Relaxed structures: I4/mcm Ta2Ni(110) on P-31m CaSb2O6(11-20)

2 cells of Ta2Ni(110) on 1 of CaSb2O6(11-20), with [001] along [0001]; the film is strained by +4.3% and +3.3% in the plane and −3.3% along its normal. The learned potential PET-MAD placed the film on the substrate, for up to three pairs of terminations. DFT then relaxed up to 6 Å on each side of the interface, with the rest of the substrate held and the rest of the film rigid, and the same atoms of each slab alone.

The interface (7 Ca, 12 Ni, 42 O, 14 Sb and 24 Ta atoms), relaxed in r2SCAN+rVV10:
99
Lattice="4.9894 0 0 0 9.0983 0 0 0 43.2" pbc="T T F"
O 1.405 1.649 6.57
O 1.406 7.446 6.568
O 1.211 4.548 6.801
Ca 0.143 9.097 7.53
Sb 2.191 3.011 7.556
Sb 2.193 6.086 7.554
O 3.436 4.547 8.016
O 3.523 1.754 8.477
O 3.524 7.341 8.476
O 1.326 2.902 9.319
O 1.325 6.196 9.316
O 1.399 0 9.495
Sb 2.5 1.523 10.175
Ca 4.902 4.549 10.18
Sb 2.499 7.574 10.174
O 3.602 9.097 10.846
O 3.588 2.873 11.154
O 3.586 6.223 11.153
O 1.403 1.674 11.846
O 1.403 7.425 11.846
O 1.403 4.549 12.119
Ca 0 0 12.813
Sb 2.495 3.033 12.813
Sb 2.495 6.065 12.813
O 3.586 4.549 13.507
O 3.586 1.674 13.779
O 3.586 7.425 13.779
O 1.403 2.876 14.473
O 1.403 6.223 14.473
O 1.403 0 14.745
Sb 2.495 1.516 15.439
Ca 0 4.549 15.439
Sb 2.495 7.582 15.439
O 3.586 0 16.133
O 3.586 2.876 16.405
O 3.586 6.223 16.405
O 1.403 1.674 17.099
O 1.403 7.425 17.099
O 1.403 4.549 17.372
Ca 0 0 18.066
Sb 2.495 3.033 18.066
Sb 2.495 6.065 18.066
O 3.586 4.549 18.759
O 3.578 1.685 19.053
O 3.568 7.409 19.063
O 1.381 2.894 19.705
O 1.374 6.189 19.713
O 1.39 9.093 19.949
Sb 2.448 1.527 20.686
Ca 4.92 4.516 20.726
Sb 2.424 7.563 20.691
O 3.496 9.083 21.405
O 3.469 6.221 21.74
O 3.462 2.844 21.758
O 1.212 1.651 22.227
O 1.225 7.417 22.282
O 1.472 4.523 22.772
Ca 4.896 0.044 23.244
Sb 2.312 6.194 23.44
Sb 2.233 2.82 23.486
O 2.645 0.005 24.39
O 3.744 4.522 25.078
O 0.196 7.95 25.261
Ta 2.447 1.414 25.791
Ta 4.941 3.048 25.811
Ta 4.835 6.032 25.806
Ta 2.316 7.695 25.784
Ta 2.328 4.558 26.807
Ta 0.018 0.032 26.979
Ni 1.188 2.288 27.836
Ni 3.682 2.289 27.812
Ni 3.643 6.808 27.786
Ni 1.175 6.774 27.851
Ta 4.871 4.549 28.538
Ta 2.496 9.082 28.525
Ta 4.908 1.389 29.911
Ta 2.413 3.097 29.92
Ta 2.409 5.933 29.922
Ta 4.895 7.63 29.911
Ta 4.913 4.513 31.268
Ta 2.418 9.062 31.268
Ni 1.17 2.237 32.01
Ni 3.666 2.238 32.011
Ni 1.171 6.787 32.011
Ni 3.664 6.786 32.01
Ta 2.418 4.514 32.719
Ta 4.912 9.063 32.719
Ta 2.411 1.389 34.082
Ta 4.907 3.086 34.086
Ta 4.906 5.938 34.082
Ta 2.412 7.636 34.086
Ta 2.416 4.516 35.411
Ta 4.911 9.065 35.411
Ni 1.168 2.244 36.195
Ni 3.662 2.241 36.194
Ni 1.168 6.79 36.194
Ni 3.663 6.793 36.195
Ta 4.91 4.519 36.617
Ta 2.415 9.068 36.617

The strained slab of I4/mcm Ta2Ni(110) alone (12 Ni and 24 Ta atoms), relaxed in r2SCAN+rVV10:
36
Lattice="4.9894 0 0 0 9.0983 0 0 0 24" pbc="T T F"
Ta 2.227 1.31 6.623
Ta 4.722 3.114 6.622
Ta 4.72 5.858 6.623
Ta 2.227 7.664 6.623
Ta 2.226 4.484 7.614
Ta 4.72 9.034 7.614
Ni 0.978 2.209 8.565
Ni 3.474 2.21 8.565
Ni 0.979 6.759 8.564
Ni 3.473 6.758 8.565
Ta 4.721 4.484 9.287
Ta 2.226 9.033 9.288
Ta 4.72 1.366 10.663
Ta 2.225 3.052 10.663
Ta 2.226 5.914 10.663
Ta 4.72 7.601 10.663
Ta 4.721 4.483 12.012
Ta 2.226 9.032 12.012
Ni 0.978 2.208 12.754
Ni 3.474 2.209 12.754
Ni 0.98 6.758 12.754
Ni 3.473 6.757 12.754
Ta 2.226 4.484 13.462
Ta 4.721 9.034 13.462
Ta 2.219 1.36 14.826
Ta 4.715 3.057 14.83
Ta 4.714 5.909 14.826
Ta 2.22 7.606 14.83
Ta 2.225 4.486 16.154
Ta 4.72 9.035 16.154
Ni 0.977 2.214 16.939
Ni 3.471 2.212 16.938
Ni 0.976 6.761 16.938
Ni 3.471 6.764 16.939
Ta 4.718 4.49 17.361
Ta 2.224 9.039 17.361

The interface (7 Ca, 12 Ni, 42 O, 14 Sb and 24 Ta atoms), relaxed in r2SCAN+rVV10:
99
Lattice="4.9894 0 0 0 9.0983 0 0 0 43.2" pbc="T T F"
O 1.405 1.649 6.685
O 1.406 7.446 6.682
O 1.211 4.548 6.915
Ca 0.143 9.097 7.645
Sb 2.191 3.011 7.67
Sb 2.193 6.086 7.669
O 3.436 4.547 8.13
O 3.523 1.754 8.591
O 3.524 7.341 8.591
O 1.326 2.902 9.433
O 1.325 6.196 9.431
O 1.399 0 9.61
Sb 2.5 1.523 10.289
Ca 4.902 4.549 10.294
Sb 2.499 7.574 10.288
O 3.602 9.097 10.961
O 3.588 2.873 11.268
O 3.586 6.223 11.267
O 1.403 1.674 11.961
O 1.403 7.425 11.961
O 1.403 4.549 12.233
Ca 0 0 12.927
Sb 2.495 3.033 12.927
Sb 2.495 6.065 12.927
O 3.586 4.549 13.621
O 3.586 1.674 13.893
O 3.586 7.425 13.893
O 1.403 2.876 14.587
O 1.403 6.223 14.587
O 1.403 0 14.86
Sb 2.495 1.516 15.554
Ca 0 4.549 15.554
Sb 2.495 7.582 15.554
O 3.586 0 16.247
O 3.586 2.876 16.52
O 3.586 6.223 16.52
O 1.403 1.674 17.214
O 1.403 7.425 17.214
O 1.403 4.549 17.486
Ca 0 0 18.18
Sb 2.495 3.033 18.18
Sb 2.495 6.065 18.18
O 3.586 4.549 18.874
O 3.603 7.411 19.133
O 3.58 1.722 19.189
O 1.373 2.919 19.843
O 1.422 6.188 19.835
O 1.408 0.012 20.059
Sb 2.437 1.556 20.818
Sb 2.495 7.587 20.765
Ca 4.943 4.579 20.924
O 3.58 0.047 21.408
O 3.625 6.351 21.869
O 3.353 2.938 21.959
O 1.341 7.32 22.303
O 1.201 1.58 22.383
Ca 0.071 8.878 23.176
O 1.096 4.301 23.414
Sb 2.225 2.7 23.697
Sb 2.686 6.573 23.688
O 2.91 8.606 23.982
O 4.693 6.568 24.385
O 3.721 4.129 25.154
Ta 0.45 4.939 25.294
Ta 2.874 0.238 25.765
Ni 1.647 2.427 26.185
Ni 4.178 2.43 26.168
Ni 1.762 7.025 26.318
Ni 4.294 7.079 26.296
Ta 2.905 4.678 27.013
Ta 0.387 0.237 27.105
Ta 0.529 3.29 28.294
Ta 2.998 1.647 28.406
Ta 0.485 6.121 28.357
Ta 3.019 7.844 28.378
Ta 2.964 4.744 29.719
Ta 0.472 0.2 29.779
Ni 1.722 2.482 30.48
Ni 4.215 2.482 30.479
Ni 1.721 7.031 30.479
Ni 4.217 7.032 30.48
Ta 2.968 0.208 31.22
Ta 0.474 4.757 31.22
Ta 0.473 1.624 32.547
Ta 2.971 3.346 32.549
Ta 2.968 6.174 32.547
Ta 0.476 7.896 32.549
Ta 2.965 0.21 33.955
Ta 0.47 4.759 33.955
Ni 1.721 2.482 34.639
Ni 4.216 2.483 34.64
Ni 1.722 7.032 34.64
Ni 4.216 7.031 34.639
Ta 0.474 0.21 35.618
Ta 2.968 4.759 35.618
Ta 2.969 1.579 36.587
Ta 0.477 3.396 36.585
Ta 0.474 6.129 36.587
Ta 2.971 7.945 36.585

The strained slab of I4/mcm Ta2Ni(110) alone (12 Ni and 24 Ta atoms), relaxed in r2SCAN+rVV10:
36
Lattice="4.9894 0 0 0 9.0983 0 0 0 24" pbc="T T F"
Ta 2.954 0.232 6.573
Ta 0.46 4.781 6.574
Ni 1.707 2.507 7.032
Ni 4.202 2.506 7.032
Ni 1.707 7.055 7.032
Ni 4.202 7.056 7.032
Ta 0.46 0.232 7.842
Ta 2.955 4.78 7.842
Ta 2.953 1.653 9.144
Ta 0.459 3.358 9.144
Ta 0.459 6.202 9.144
Ta 2.953 7.907 9.144
Ta 0.46 0.232 10.535
Ta 2.954 4.781 10.535
Ni 1.708 2.507 11.252
Ni 4.201 2.506 11.252
Ni 1.706 7.055 11.252
Ni 4.202 7.056 11.252
Ta 2.954 0.232 11.993
Ta 0.459 4.781 11.993
Ta 0.459 1.649 13.32
Ta 2.956 3.371 13.322
Ta 2.953 6.198 13.32
Ta 0.461 7.92 13.322
Ta 2.95 0.234 14.728
Ta 0.455 4.783 14.728
Ni 1.706 2.506 15.412
Ni 4.202 2.507 15.413
Ni 1.707 7.056 15.413
Ni 4.201 7.055 15.412
Ta 0.459 0.235 16.391
Ta 2.954 4.784 16.391
Ta 2.954 1.604 17.36
Ta 0.462 3.42 17.358
Ta 0.459 6.153 17.36
Ta 2.957 7.97 17.358
